Relaxed structures from a DFT study of one H2 molecule in amorphous Al3O3N

They can include metastable forms, forms that only their symmetry keeps from distorting, and reference structures, such as a clean host or a free molecule. Many lattices were held, and may come from another functional. Learned potentials proposed many of the starting structures, and made any amorphous part.

A cell of the film with one added H2 (48 Al, 2 H, 16 N and 48 O atoms), relaxed in r2SCAN+rVV10:
114
Lattice="10.8523 -0.1464 0.0521 -0.1467 10.4098 0.0056 0.0527 0.005 10.5906" pbc="T T T"
Al 7.642 1.549 0.06
Al 4.652 2.71 0.103
N 0.256 4.336 0.192
O 4.041 1.079 0.333
Al 2.392 0.352 0.431
O 9.16 2.334 0.441
O 5.601 9.628 0.636
N 0.833 1.211 0.802
Al 1.984 4.575 0.814
N 4.804 6.609 0.863
Al 3.139 7.519 0.873
Al 10.179 -0.125 1.041
Al 0.6 7.214 1.108
N 9.832 6.17 1.42
O 7.696 8.094 1.372
N 2.937 9.348 1.637
O 5.094 3.433 1.655
O 7.118 1.712 1.772
N 2.032 6.261 1.833
N -0.061 8.862 1.8
Al 6.159 7.378 1.875
Al 4.902 5.168 2.06
Al 8.82 2.187 2.237
Al 10.22 4.46 2.214
Al 9.209 7.682 2.196
Al 4.693 9.889 2.214
O 2.151 3.593 2.273
O 9.218 0.365 2.447
Al 1.149 2.181 2.419
O 8.462 3.959 2.411
O 6.505 5.823 2.599
O 10.431 2.673 2.749
Al 5.885 2.322 2.857
Al 1.473 9.48 2.885
O 5.532 8.52 3.095
O 1.537 0.833 3.415
O 5.207 0.758 3.424
O 3.891 5.189 3.506
Al 7.488 4.776 3.601
Al 2.041 5.361 3.563
O 0.268 4.943 3.711
O 8.646 8.116 3.845
Al 8.681 9.886 3.908
N 6.194 3.535 4.247
O 7.678 0.586 4.626
O 8.818 5.386 4.637
N 1.57 9.125 4.675
Al 4.495 4.118 4.777
Al 5.652 8.014 4.789
Al 0.898 0.522 5.06
O 3.368 2.898 5.109
O 8.679 2.932 5.052
Al 10.101 4.067 5.094
O 6.73 6.697 5.095
O 9.908 10.264 5.087
Al 5.901 0.468 5.253
Al 8.609 6.993 5.303
O 4.025 7.86 5.323
N 1.942 6.025 5.44
O 0.119 2.266 5.479
Al 9.184 1.33 5.587
Al 1.063 7.688 5.713
Al 7.113 3.149 5.842
Al 3.067 9.311 5.796
O 6.185 9.247 5.918
O 4.158 0.397 5.955
O 4.776 5.183 6.142
O 10.173 7.552 6.129
Al 3.556 6.48 6.385
O 6.361 1.699 6.497
Al 3.075 2.011 6.553
O 1.744 0.719 6.692
Al 6.364 5.911 6.699
N 10.417 4.364 6.976
Al 1.418 5.002 6.95
O 8.133 6.724 7.084
N 7.249 4.34 7.194
N 2.17 8.432 7.213
O 9.139 1.467 7.317
Al 0.092 2.671 7.275
O 1.89 3.305 7.362
O 5.432 7.194 7.577
H 0.858 6.727 7.699
Al 6.452 8.774 7.711
Al 8.911 5.168 7.766
Al 9.445 7.954 7.782
O 8.197 9.259 7.756
O 4.189 2.529 7.952
N 2.863 5.763 8.038
Al 1.416 9.93 8.02
Al 5.659 1.531 8.088
H 0.305 6.613 8.236
O 10.592 9.328 8.362
Al 9.439 0.181 8.507
O 5.456 10.2 8.487
Al 3.66 4.21 8.553
Al 2.48 7.421 8.723
O 0.081 1.757 8.818
Al 6.838 4.023 8.962
O 9.77 6.567 8.957
O 5.357 4.995 9.166
O 6.714 7.935 9.443
O 2.541 10.224 9.363
O 8.406 4.604 9.507
Al 5.306 6.806 9.512
N 6.332 2.361 9.641
O 3.953 8.071 9.618
Al 4.363 9.844 9.853
N 8.713 -0.045 10.274
O 3.283 3.797 10.28
Al 9.758 5.396 10.338
O 1.628 7.509 10.253
Al 0.018 2.557 10.364
Al 7.292 9.096 10.591

A cell of the film with one added H2 (48 Al, 2 H, 16 N and 48 O atoms), relaxed in r2SCAN+rVV10:
114
Lattice="10.8523 -0.1464 0.0521 -0.1467 10.4098 0.0056 0.0527 0.005 10.5906" pbc="T T T"
Al 7.696 1.592 0.038
O 4.087 1.124 0.247
N 0.352 4.291 0.159
Al 2.452 0.381 0.387
O 9.218 2.352 0.457
O 5.611 9.638 0.636
N 0.876 1.207 0.782
Al 2.051 4.559 0.797
Al 3.176 7.54 0.839
N 4.831 6.667 0.896
Al 10.215 -0.115 1.038
Al 0.643 7.219 1.087
N 9.873 6.164 1.269
O 7.706 8.15 1.4
O 5.118 3.461 1.598
N 2.968 9.37 1.6
O 7.152 1.73 1.748
N 2.078 6.252 1.785
N -0.04 8.851 1.791
Al 6.18 7.416 1.899
Al 4.946 5.194 2.037
Al 10.241 4.461 2.096
Al 9.234 7.635 2.137
Al 8.848 2.19 2.25
Al 4.713 9.888 2.212
O 2.192 3.589 2.274
O 9.251 0.367 2.439
Al 1.181 2.173 2.411
O 8.498 3.972 2.375
O 6.546 5.848 2.587
Al 5.891 2.335 2.805
O 10.468 2.683 2.757
Al 1.506 9.469 2.842
O 5.546 8.538 3.135
O 1.564 0.808 3.392
O 5.233 0.773 3.394
O 3.931 5.174 3.486
Al 2.073 5.331 3.494
Al 7.503 4.768 3.562
O 0.272 4.985 3.605
O 8.675 8.038 3.8
Al 8.709 9.81 3.856
N 6.22 3.529 4.206
O 7.707 0.495 4.596
O 8.821 5.336 4.613
N 1.613 9.072 4.624
Al 4.528 4.105 4.763
Al 5.674 7.974 4.816
Al 10.104 4.014 4.941
Al 0.917 0.447 5.027
O 8.707 2.84 4.953
O 9.932 10.17 5.045
O 3.408 2.87 5.098
O 6.755 6.661 5.114
Al 5.948 0.418 5.212
Al 8.627 6.946 5.282
O 4.048 7.797 5.343
O 0.163 2.146 5.438
N 1.964 5.972 5.367
Al 9.21 1.245 5.528
Al 1.088 7.627 5.638
Al 7.157 3.12 5.79
Al 3.076 9.237 5.775
O 4.189 0.316 5.884
O 6.213 9.212 5.929
O 10.22 7.493 6.048
O 4.788 5.147 6.152
O 6.363 1.68 6.44
Al 3.545 6.411 6.377
Al 3.179 1.847 6.454
O 1.81 0.63 6.65
Al 6.387 5.865 6.726
N 10.446 4.265 6.804
Al 1.37 4.96 6.821
N 7.312 4.298 7.147
O 8.204 6.682 7.084
Al 0.067 2.603 7.204
N 2.14 8.329 7.186
O 9.167 1.417 7.258
O 1.899 3.26 7.352
O 5.485 7.163 7.596
Al 9.029 5.123 7.658
Al 9.578 7.873 7.727
Al 6.515 8.74 7.714
O 8.277 9.183 7.73
O 4.166 2.413 7.922
N 2.739 5.68 8.003
Al 1.461 9.867 7.997
Al 5.721 1.533 8.067
O 10.636 9.317 8.333
Al 3.244 3.942 8.426
Al 9.45 0.137 8.468
O 5.511 10.196 8.464
O 10.163 6.389 8.664
Al 2.476 7.352 8.711
O 0.094 1.756 8.779
Al 6.963 4.055 8.949
O 5.607 5.064 9.331
O 2.581 10.2 9.327
O 8.596 4.582 9.395
Al 5.391 6.804 9.549
O 6.753 7.979 9.457
N 6.411 2.38 9.588
O 3.975 8.035 9.582
Al 4.403 9.83 9.816
H 9.172 7.728 10.115
H 9.552 8.366 10.071
N 8.729 0.003 10.247
O 3.29 3.769 10.21
Al 9.984 5.379 10.156
O 1.648 7.538 10.235
Al 0.056 2.532 10.334
Al 4.783 2.772 10.599
Al 7.313 9.144 10.604

A cell of the film with one added H2 (48 Al, 2 H, 16 N and 48 O atoms), relaxed in r2SCAN+rVV10:
114
Lattice="10.8685 0.0318 0.322 0.03 10.8034 -0.1693 0.3227 -0.1764 10.2041" pbc="T T T"
Al 0.631 2.005 0.181
O 0.327 8.615 0.17
Al 6.075 8.902 0.343
Al 3.513 8.382 0.388
Al 9.294 10.251 0.43
O 7.81 0.485 0.469
Al 8.408 2.183 0.543
O 2.671 4.523 0.565
Al 7.168 4.747 0.641
Al 1.631 6.016 0.583
N 10.609 5.926 0.991
N 9.934 2.912 1.149
O 4.581 9.63 1.064
Al 5.539 2.016 1.53
N 7.083 3.112 1.525
N 2.441 7.352 1.597
O 7.62 6.112 1.664
O 1.475 10.126 1.73
Al 0.802 8.427 1.912
N 6.929 8.758 1.934
N 1.321 2.367 2.039
Al 2.674 3.59 2.047
O 9.429 10.265 2.179
O 4.316 3.018 2.445
Al 9.326 6.13 2.421
Al 5.462 9.633 2.663
O 5.506 0.713 2.8
Al 6.412 7.036 2.78
Al 1.634 0.788 2.915
O 5.202 5.609 2.864
Al 10.507 3.155 3.039
Al 3.561 6.534 3.005
N 10.057 7.749 2.962
Al 8.434 8.897 3.003
Al 7.925 3.246 3.164
O 9.117 4.578 3.241
O 2.494 4.969 3.175
O 4.751 7.981 3.183
O 9.114 1.991 3.482
Al 5.034 4.061 3.743
Al 9.643 0.362 3.909
O 2.938 0.402 4.044
O 7.662 7.391 4.009
N 0.433 0.644 4.344
O 6.579 3.274 4.313
Al 4.615 0.617 4.363
N 0.213 3.712 4.436
O 5.452 9.886 4.534
O 0.82 8.613 4.611
N 8.914 9.765 4.656
Al 9.992 8.2 4.773
Al 2.021 4.369 4.89
O 3.404 6.836 4.867
Al 4.635 8.332 5.112
Al 1.673 10.276 5.06
H 7.628 5.217 5.168
N 4.021 4.245 5.261
Al 0.471 2.155 5.438
O 5.782 6.842 5.46
Al 1.922 7.561 5.523
O 3.026 9.178 5.451
O 4.952 1.691 5.676
Al 10.365 5.158 5.734
O 9.424 6.799 5.767
O 8.235 1.573 5.938
Al 6.609 2.293 5.874
O 2.093 2.681 5.878
H 7.439 5.032 5.87
N 1.197 5.766 5.902
Al 7.479 7.194 5.856
Al 4.492 5.812 6.031
Al 8.187 10.503 6.189
Al 3.741 2.819 6.386
O 7.299 8.897 6.576
O 1.463 10.515 6.859
O 9.357 4.341 7.024
O 4.653 8.427 7.018
O 10.435 1.797 7.264
O 6.784 3.262 7.319
O 1.851 7.916 7.261
O 6.737 0.407 7.4
Al 8.802 2.623 7.365
Al 3.021 9.309 7.433
Al 5.728 9.749 7.397
Al 1.21 6.366 7.63
O 9.305 10.037 7.606
O 4.615 5.607 7.726
O 4.176 -0.088 7.9
N 7.549 6.772 7.935
Al 10.781 0.243 8.129
N 3.904 2.904 8.221
Al 8.899 5.592 8.194
Al 8.206 8.593 8.218
O 10.413 6.51 8.557
Al 5.691 3.241 8.744
Al 5.889 6.24 8.693
O 8.371 2.016 8.975
Al 2.701 4.023 9.021
O 2.125 5.73 8.967
O 6.749 9.526 9.003
Al 3.974 1.19 9.074
Al 7.115 0.658 9.176
O 1.078 3.292 9.185
O 2.946 9.048 9.326
O 8.899 4.611 9.684
O 6.185 4.699 9.668
O 9.081 8.481 9.845
N 5.635 1.62 9.874
N 10.972 0.218 9.982
O 2.532 0.903 10.016
O 5.355 7.354 9.984
Al 1.67 10.051 10.075
Al 10.383 7.275 10.166
Al 10.546 4.172 10.303

A cell of the film with one added H2 (48 Al, 2 H, 16 N and 48 O atoms), relaxed in r2SCAN+rVV10:
114
Lattice="10.8685 0.0318 0.322 0.03 10.8034 -0.1693 0.3227 -0.1764 10.2041" pbc="T T T"
O 0.332 8.602 0.15
Al 0.613 2.007 0.155
Al 3.513 8.379 0.392
Al 6.082 8.888 0.352
Al 9.264 10.251 0.435
O 7.782 0.486 0.487
Al 8.402 2.179 0.556
O 2.672 4.528 0.56
Al 7.171 4.747 0.642
Al 1.628 6.02 0.576
N 10.606 5.932 0.98
N 9.931 2.918 1.145
O 4.594 9.603 1.101
H 3.287 1.12 1.498
N 7.087 3.119 1.544
Al 5.54 2.02 1.552
N 2.44 7.356 1.599
H 3.65 0.488 1.663
O 7.632 6.103 1.674
O 1.464 10.129 1.711
Al 0.796 8.431 1.897
N 6.942 8.748 1.937
N 1.335 2.368 2.02
Al 2.683 3.608 2.053
O 9.425 10.266 2.181
Al 9.344 6.136 2.415
O 4.334 3.045 2.469
Al 5.499 9.625 2.696
O 5.56 0.713 2.844
O 5.195 5.628 2.847
Al 6.426 7.03 2.788
Al 1.666 0.786 2.909
Al 10.524 3.149 3.031
Al 3.562 6.543 3.01
N 10.063 7.753 2.966
Al 8.441 8.9 3.011
Al 7.946 3.286 3.177
O 9.159 4.593 3.249
O 2.491 4.984 3.178
O 4.764 7.985 3.215
O 9.116 2.002 3.486
Al 5.046 4.101 3.754
Al 9.65 0.367 3.907
O 7.656 7.42 4.019
O 2.952 0.398 4.078
N 0.448 0.64 4.332
Al 4.636 0.609 4.395
O 6.622 3.405 4.351
N 0.228 3.694 4.43
O 0.812 8.607 4.635
O 5.467 9.877 4.569
N 8.92 9.773 4.663
Al 9.987 8.196 4.78
Al 2.015 4.367 4.893
O 3.42 6.829 4.886
Al 4.642 8.313 5.122
Al 1.673 10.27 5.067
N 4.008 4.246 5.261
Al 0.474 2.145 5.439
O 5.823 6.751 5.471
Al 1.924 7.553 5.528
O 3.027 9.166 5.459
O 4.985 1.723 5.668
Al 10.342 5.139 5.7
O 9.385 6.771 5.749
O 8.208 1.585 5.937
Al 6.62 2.379 5.858
O 2.09 2.673 5.895
N 1.174 5.767 5.888
Al 7.484 7.206 5.861
Al 4.495 5.791 6.056
Al 8.174 10.515 6.19
Al 3.741 2.818 6.381
O 7.294 8.897 6.573
O 1.451 10.503 6.864
O 9.308 4.339 6.977
O 4.669 8.403 7.012
O 10.418 1.791 7.258
O 6.785 3.272 7.345
O 1.859 7.9 7.269
O 6.743 0.393 7.425
Al 8.781 2.621 7.371
Al 3.025 9.295 7.43
Al 5.734 9.739 7.393
Al 1.194 6.355 7.62
O 9.297 10.027 7.602
O 4.592 5.602 7.753
O 4.18 -0.099 7.875
N 7.538 6.775 7.934
Al 10.766 0.236 8.126
N 3.905 2.909 8.214
Al 8.879 5.583 8.166
Al 8.197 8.595 8.22
O 10.396 6.504 8.538
Al 5.884 6.237 8.697
Al 5.686 3.242 8.758
Al 3.963 1.192 9.036
O 8.367 2.009 8.988
Al 2.697 4.025 9.015
O 2.111 5.729 8.962
O 6.739 9.513 9.014
Al 7.1 0.66 9.187
O 1.066 3.304 9.172
O 2.959 9.06 9.331
O 8.893 4.612 9.667
O 6.181 4.701 9.681
O 9.07 8.477 9.849
O 2.467 0.908 9.892
N 5.616 1.62 9.886
N 10.932 0.212 9.981
O 5.352 7.35 9.991
Al 1.643 10.047 10.046
Al 10.376 7.272 10.147
Al 10.538 4.178 10.295

A cell of the film with one added H2 (48 Al, 2 H, 16 N and 48 O atoms), relaxed in r2SCAN+rVV10:
114
Lattice="10.8685 0.0318 0.322 0.03 10.8034 -0.1693 0.3227 -0.1764 10.2041" pbc="T T T"
O 0.326 8.625 0.146
Al 0.637 2.01 0.177
Al 6.046 8.907 0.344
Al 3.494 8.375 0.392
Al 9.292 10.262 0.423
O 7.806 0.491 0.466
Al 8.417 2.186 0.552
O 2.671 4.526 0.575
Al 7.176 4.748 0.639
Al 1.624 6.018 0.58
N 10.602 5.944 0.983
O 4.552 9.627 1.077
N 9.945 2.921 1.155
Al 5.567 2.012 1.545
N 7.103 3.122 1.542
N 2.423 7.347 1.61
O 7.621 6.113 1.666
O 1.472 10.13 1.716
Al 0.779 8.447 1.891
N 6.906 8.765 1.925
N 1.339 2.36 2.033
Al 2.706 3.567 2.044
O 9.406 10.322 2.172
Al 9.321 6.161 2.405
O 4.349 3.01 2.458
Al 5.443 9.628 2.67
O 5.525 0.706 2.813
O 5.205 5.619 2.849
Al 6.417 7.041 2.78
Al 1.644 0.78 2.914
N 9.993 7.823 2.909
Al 10.528 3.153 3.043
Al 3.57 6.525 3.01
Al 8.403 8.949 2.986
Al 7.949 3.309 3.179
O 2.579 4.913 3.206
O 4.745 7.976 3.2
O 9.166 4.615 3.254
H 0.77 5.705 3.351
H 0.358 6.331 3.358
O 9.116 2.029 3.504
Al 5.029 4.091 3.753
Al 9.633 0.389 3.911
O 2.95 0.392 4.043
O 7.641 7.44 4.015
N 0.437 0.626 4.337
O 6.617 3.403 4.344
Al 4.628 0.614 4.373
N 0.249 3.674 4.445
O 5.443 9.874 4.545
O 0.792 8.575 4.609
Al 9.947 8.216 4.746
N 8.893 9.795 4.653
Al 2.051 4.323 4.933
O 3.415 6.812 4.884
Al 4.631 8.311 5.112
Al 1.659 10.247 5.053
N 4.031 4.223 5.295
Al 0.487 2.127 5.448
O 3.009 9.151 5.439
O 5.816 6.754 5.474
Al 1.91 7.528 5.522
O 4.993 1.704 5.664
Al 10.364 5.135 5.698
O 9.396 6.772 5.72
O 8.21 1.592 5.941
Al 6.621 2.384 5.853
O 2.113 2.634 5.902
N 1.199 5.728 5.923
Al 7.48 7.209 5.855
Al 4.496 5.785 6.065
Al 8.167 10.523 6.192
Al 3.761 2.789 6.406
O 7.293 8.899 6.574
O 1.449 10.497 6.85
O 9.312 4.346 6.973
O 4.659 8.415 6.998
O 10.425 1.794 7.262
O 6.78 3.275 7.342
O 1.847 7.899 7.258
O 6.739 0.397 7.422
Al 8.79 2.629 7.366
Al 3.015 9.293 7.422
Al 5.726 9.746 7.394
Al 1.203 6.35 7.634
O 9.295 10.039 7.603
O 4.586 5.609 7.764
O 4.169 -0.096 7.891
N 7.542 6.776 7.933
Al 10.772 0.239 8.124
N 3.912 2.894 8.238
Al 8.886 5.585 8.168
Al 8.195 8.598 8.222
O 10.4 6.507 8.543
Al 5.885 6.237 8.702
Al 5.696 3.234 8.763
O 8.374 2.023 8.983
Al 2.713 4.03 9.024
O 2.12 5.733 8.976
O 6.735 9.517 9.008
Al 3.983 1.179 9.079
Al 7.118 0.661 9.18
O 1.085 3.3 9.186
O 2.946 9.044 9.317
O 8.901 4.611 9.669
O 6.184 4.699 9.682
O 9.078 8.492 9.841
N 5.639 1.614 9.891
N 10.969 0.228 9.975
O 2.533 0.899 10.008
O 5.339 7.351 9.99
Al 10.376 7.285 10.148
Al 1.67 10.056 10.058
Al 10.548 4.18 10.301

A cell of the film with one added H2 (48 Al, 2 H, 16 N and 48 O atoms), relaxed in r2SCAN+rVV10:
114
Lattice="10.8685 0.0318 0.322 0.03 10.8034 -0.1693 0.3227 -0.1764 10.2041" pbc="T T T"
Al 0.642 2.003 0.192
O 0.333 8.613 0.175
Al 6.047 8.917 0.342
Al 3.501 8.376 0.393
Al 9.295 10.254 0.436
O 7.814 0.491 0.474
Al 8.41 2.187 0.561
O 2.683 4.514 0.571
Al 7.174 4.749 0.647
Al 1.638 6.006 0.584
N 10.619 5.922 0.984
O 4.558 9.63 1.078
N 9.943 2.917 1.153
Al 5.552 2.02 1.539
N 7.093 3.122 1.55
N 2.44 7.346 1.601
O 7.63 6.109 1.678
O 1.478 10.123 1.731
Al 0.801 8.426 1.93
N 6.923 8.77 1.915
N 1.338 2.361 2.038
Al 2.689 3.587 2.056
O 9.418 10.273 2.19
Al 9.345 6.129 2.405
O 4.334 3.025 2.464
Al 5.46 9.636 2.667
O 5.516 0.716 2.81
O 5.196 5.624 2.846
Al 6.414 7.047 2.77
Al 1.645 0.782 2.917
N 10.036 7.755 2.945
Al 10.521 3.146 3.032
Al 3.562 6.535 3.005
Al 8.42 8.909 3.012
Al 7.942 3.285 3.187
O 2.497 4.97 3.177
O 4.752 7.987 3.199
O 9.156 4.591 3.252
O 9.113 2 3.491
Al 5.042 4.092 3.752
Al 9.647 0.367 3.916
O 2.947 0.392 4.049
O 7.615 7.478 4.012
N 0.442 0.638 4.342
Al 4.624 0.619 4.371
O 6.614 3.391 4.355
N 0.23 3.683 4.426
O 0.858 8.573 4.525
O 5.456 9.886 4.545
N 8.942 9.77 4.688
Al 9.998 8.178 4.757
Al 2.014 4.361 4.889
O 3.43 6.828 4.88
Al 4.645 8.32 5.112
Al 1.667 10.26 5.054
N 4.005 4.243 5.264
Al 0.477 2.145 5.441
O 5.826 6.754 5.47
Al 1.932 7.54 5.506
O 3.024 9.175 5.468
O 4.97 1.72 5.656
Al 10.325 5.119 5.678
O 9.349 6.705 5.656
Al 7.484 7.217 5.847
O 8.212 1.597 5.937
Al 6.609 2.363 5.869
O 2.092 2.667 5.899
N 1.158 5.766 5.87
Al 4.503 5.789 6.053
Al 8.161 10.545 6.195
Al 3.742 2.815 6.39
O 7.315 8.912 6.581
O 1.376 10.461 6.849
O 9.303 4.346 6.978
H 10.295 7.986 6.997
O 4.685 8.414 7
H 10.473 8.712 7.028
O 10.427 1.838 7.266
O 6.783 3.277 7.341
O 1.913 7.853 7.255
O 6.698 0.426 7.398
Al 8.777 2.64 7.369
Al 3.029 9.272 7.434
Al 5.719 9.764 7.392
Al 1.226 6.317 7.615
O 4.609 5.604 7.748
O 9.186 10.21 7.703
O 4.149 -0.101 7.891
N 7.559 6.791 7.938
Al 10.746 0.302 8.156
N 3.915 2.893 8.225
Al 8.885 5.58 8.181
Al 8.182 8.629 8.233
O 10.431 6.449 8.56
Al 5.896 6.243 8.696
Al 5.697 3.237 8.761
O 8.37 2.04 8.991
Al 2.713 4.006 9.031
O 2.133 5.707 8.967
O 6.726 9.536 9.007
Al 3.985 1.179 9.077
Al 7.142 0.66 9.164
O 1.087 3.281 9.187
O 2.943 9.037 9.322
O 8.899 4.609 9.68
O 6.189 4.704 9.68
O 9.11 8.488 9.818
N 5.646 1.614 9.883
N 10.976 0.227 10
O 2.54 0.895 10.015
O 5.347 7.359 9.982
Al 1.672 10.048 10.076
Al 10.399 7.269 10.151
Al 10.551 4.17 10.294

A cell of the film with one added H2 (48 Al, 2 H, 16 N and 48 O atoms), relaxed in r2SCAN+rVV10:
114
Lattice="10.8685 0.0318 0.322 0.03 10.8034 -0.1693 0.3227 -0.1764 10.2041" pbc="T T T"
Al 1.314 10.226 -0.115
Al 0.644 2.011 0.17
O 0.275 8.635 0.212
Al 6.096 8.879 0.346
Al 3.486 8.375 0.401
Al 9.306 10.227 0.443
O 7.834 0.49 0.514
Al 8.43 2.174 0.563
O 2.687 4.535 0.56
Al 7.186 4.735 0.636
Al 1.629 6.016 0.583
N 10.613 5.925 0.981
N 9.954 2.925 1.146
O 4.58 9.604 1.084
Al 5.553 2.01 1.534
N 7.098 3.11 1.535
N 2.424 7.351 1.61
O 7.63 6.097 1.668
O 1.479 10.127 1.741
Al 0.782 8.432 1.939
N 6.933 8.75 1.94
N 1.342 2.367 2.024
Al 2.695 3.592 2.04
O 9.44 10.257 2.194
Al 9.339 6.127 2.41
O 4.337 3.024 2.453
Al 5.471 9.627 2.67
O 5.517 0.709 2.804
O 5.195 5.616 2.846
Al 6.419 7.028 2.78
Al 1.642 0.795 2.913
Al 10.525 3.148 3.03
Al 3.56 6.529 3.003
N 10.043 7.737 2.976
Al 8.431 8.896 3.011
Al 7.943 3.284 3.173
O 2.5 4.963 3.174
O 4.754 7.976 3.198
O 9.157 4.589 3.251
O 9.112 2 3.477
Al 5.039 4.089 3.75
Al 9.633 0.366 3.914
O 2.942 0.423 4.049
O 7.641 7.415 4.023
N 0.43 0.645 4.333
O 6.62 3.395 4.343
Al 4.622 0.619 4.365
N 0.228 3.688 4.428
O 5.445 9.883 4.54
O 0.793 8.6 4.598
N 8.905 9.766 4.664
Al 9.962 8.185 4.781
Al 2.017 4.357 4.89
O 3.411 6.821 4.873
Al 1.651 10.268 5.037
Al 4.622 8.319 5.09
N 4.009 4.24 5.267
Al 0.472 2.146 5.444
O 2.998 9.165 5.405
O 5.808 6.756 5.473
Al 1.909 7.545 5.493
O 4.987 1.72 5.649
Al 10.337 5.133 5.693
Al 6.624 2.367 5.848
O 9.374 6.766 5.761
O 8.211 1.572 5.934
O 2.09 2.669 5.902
N 1.17 5.76 5.876
Al 7.467 7.204 5.864
Al 4.485 5.794 6.058
Al 8.173 10.506 6.194
Al 3.745 2.805 6.384
O 7.285 8.895 6.58
O 1.439 10.501 6.838
O 9.31 4.333 6.974
O 4.636 8.444 6.956
O 1.839 7.904 7.228
O 10.419 1.795 7.262
O 6.798 3.258 7.337
O 6.739 0.397 7.433
Al 8.778 2.617 7.37
Al 2.962 9.329 7.382
Al 5.717 9.765 7.369
Al 1.199 6.356 7.607
O 9.318 10.022 7.586
O 4.113 -0.041 7.801
O 4.58 5.631 7.761
N 7.537 6.765 7.939
Al 10.769 0.24 8.126
N 3.923 2.911 8.22
Al 8.888 5.581 8.163
Al 8.234 8.582 8.218
O 10.406 6.497 8.539
Al 5.895 6.201 8.718
Al 5.714 3.195 8.758
H 4.9 8.876 8.895
Al 3.959 1.197 9.042
O 8.378 2 8.991
Al 2.724 4.045 9.012
O 2.109 5.74 8.962
O 6.892 9.525 9.037
Al 7.148 0.625 9.204
O 1.101 3.297 9.177
H 4.766 9.553 9.157
O 2.837 9.001 9.325
O 8.907 4.602 9.661
O 6.193 4.661 9.674
O 9.101 8.461 9.843
N 5.632 1.575 9.877
N 10.96 0.226 9.98
O 2.533 0.885 10
O 5.372 7.294 10.044
Al 10.391 7.263 10.153
Al 10.558 4.174 10.285

A cell of the film with one added H2 (48 Al, 2 H, 16 N and 48 O atoms), relaxed in r2SCAN+rVV10:
114
Lattice="10.8685 0.0318 0.322 0.03 10.8034 -0.1693 0.3227 -0.1764 10.2041" pbc="T T T"
Al 1.363 10.244 -0.043
Al 0.637 2.024 0.218
O 0.296 8.647 0.227
Al 6.13 8.883 0.375
O 7.843 0.497 0.511
Al 3.551 8.387 0.502
Al 9.311 10.249 0.472
Al 8.421 2.202 0.572
O 2.67 4.502 0.586
Al 1.653 6.007 0.584
Al 7.226 4.831 0.66
N 10.632 5.963 0.988
O 4.627 9.701 1.036
N 9.941 2.948 1.161
Al 5.618 2.159 1.529
N 7.156 3.209 1.539
N 2.44 7.339 1.618
O 7.683 6.158 1.751
O 1.523 10.119 1.786
Al 0.826 8.426 1.94
N 1.314 2.36 2.037
N 6.969 8.801 1.967
Al 2.704 3.564 2.089
O 9.477 10.295 2.217
Al 9.411 6.164 2.44
O 4.401 3.119 2.468
Al 5.541 9.797 2.588
O 5.735 0.849 2.729
O 5.221 5.663 2.835
Al 6.446 7.092 2.869
Al 1.674 0.796 2.972
Al 10.551 3.152 3.048
Al 3.576 6.505 2.989
Al 8.449 8.989 3.023
N 10.116 7.771 3.084
O 4.761 8.014 3.106
Al 7.983 3.343 3.183
O 2.49 4.964 3.192
O 9.233 4.629 3.301
O 9.123 2.036 3.504
Al 5.086 4.182 3.808
Al 9.611 0.407 3.949
O 3.093 0.983 3.868
O 7.692 7.55 4.115
Al 4.716 0.908 4.209
O 6.654 3.424 4.349
O 5.236 10.056 4.335
N 0.433 0.586 4.385
N 0.263 3.611 4.464
O 2.424 9.041 4.507
Al 4.157 8.666 4.689
N 8.823 9.84 4.676
Al 2.027 4.326 4.925
O 3.444 6.878 4.859
Al 9.662 8.066 4.874
Al 1.133 10.009 5.206
N 3.968 4.246 5.285
O 6.026 6.224 5.431
Al 1.781 7.474 5.407
O 0.256 8.465 5.361
Al 0.539 2.101 5.501
O 5.059 1.761 5.698
Al 10.324 5.048 5.699
O 9.214 6.559 5.821
Al 6.67 2.458 5.88
N 1.143 5.736 5.863
O 8.23 1.611 5.981
Al 4.484 5.826 6.033
Al 7.395 7.084 5.958
O 2.078 2.694 6.071
Al 8.137 10.537 6.219
Al 3.767 2.809 6.412
O 4.346 8.884 6.414
O 7.188 8.854 6.593
O 1.475 10.394 6.939
O 9.396 4.28 7.059
O 2.102 7.836 7.148
O 10.454 1.716 7.293
Al 5.657 9.785 7.26
O 6.718 0.392 7.433
Al 8.833 2.6 7.411
O 6.83 3.313 7.382
Al 1.267 6.374 7.59
Al 2.952 9.354 7.589
O 9.257 10.038 7.633
O 4.574 5.824 7.758
H 4.974 7.898 7.827
O 4.22 10.655 7.949
N 7.543 6.786 8.031
Al 8.942 5.628 8.133
Al 10.754 0.208 8.209
N 3.961 2.92 8.258
Al 8.169 8.604 8.256
O 10.464 6.574 8.512
H 5.247 8.203 8.459
Al 5.751 3.223 8.789
Al 5.902 6.214 8.794
O 8.39 1.995 9.006
Al 2.704 4.001 9.037
O 2.116 5.708 8.963
O 6.771 9.531 9.049
Al 7.124 0.621 9.216
Al 4.018 1.222 9.174
O 1.082 3.282 9.195
O 2.918 8.978 9.405
O 6.198 4.692 9.718
O 8.933 4.69 9.675
N 5.689 1.653 9.915
O 9.09 8.49 9.869
N 10.991 0.216 10.031
O 2.543 0.901 10.05
Al 10.403 7.29 10.139
O 5.407 7.281 10.192
Al 10.559 4.195 10.303
